Relaxed crystal structures

K2TeI2Br4 (I4/m), relaxed in r2SCAN+rVV10:
{"group": "I4/m", "cell": {"a": 7.457, "c": 11.495}, "sites": [["K", "4d", 0, 0.5, 0.25], ["Te", "2a", 0, 0, 0], ["I", "4e", 0, 0, 0.2559], ["Br", "8h", 0.1839, 0.3143, 0]]}

KBr2 (C2/m), relaxed in r2SCAN+rVV10:
{"group": "C2/m", "cell": {"a": 8.318, "b": 5.353, "c": 9.689, "beta": 90.6}, "sites": [["K", "4i", 0.3469, 0, 0.1693], ["Br", "2a", 0, 0, 0], ["Br", "2d", 0, 0.5, 0.5], ["Br", "4i", 0.7081, 0, 0.3074]]}

K5Br7 (C2/m), relaxed in r2SCAN+rVV10:
{"group": "C2/m", "cell": {"a": 8.105, "b": 4.793, "c": 22.001, "beta": 90.11}, "sites": [["K", "2a", 0, 0, 0], ["K", "4i", 0.6721, 0, 0.1667], ["K", "4i", 0.3486, 0, 0.3334], ["Br", "4i", 0.336, 0, 0.0834], ["Br", "4i", 0.0081, 0, 0.25], ["Br", "4i", 0.6898, 0, 0.408], ["Br", "2d", 0, 0.5, 0.5]]}

K5Br7 (C2/m), relaxed in r2SCAN+rVV10:
{"group": "C2/m", "cell": {"a": 20.121, "b": 4.711, "c": 9.229, "beta": 98.6}, "sites": [["K", "2d", 0, 0.5, 0.5], ["K", "4i", 0.1769, 0, 0.3434], ["K", "4i", 0.1609, 0, 0.8587], ["Br", "2a", 0, 0, 0], ["Br", "4i", 0.0097, 0, 0.2768], ["Br", "4i", 0.6762, 0, 0.1056], ["Br", "4i", 0.6596, 0, 0.593]]}
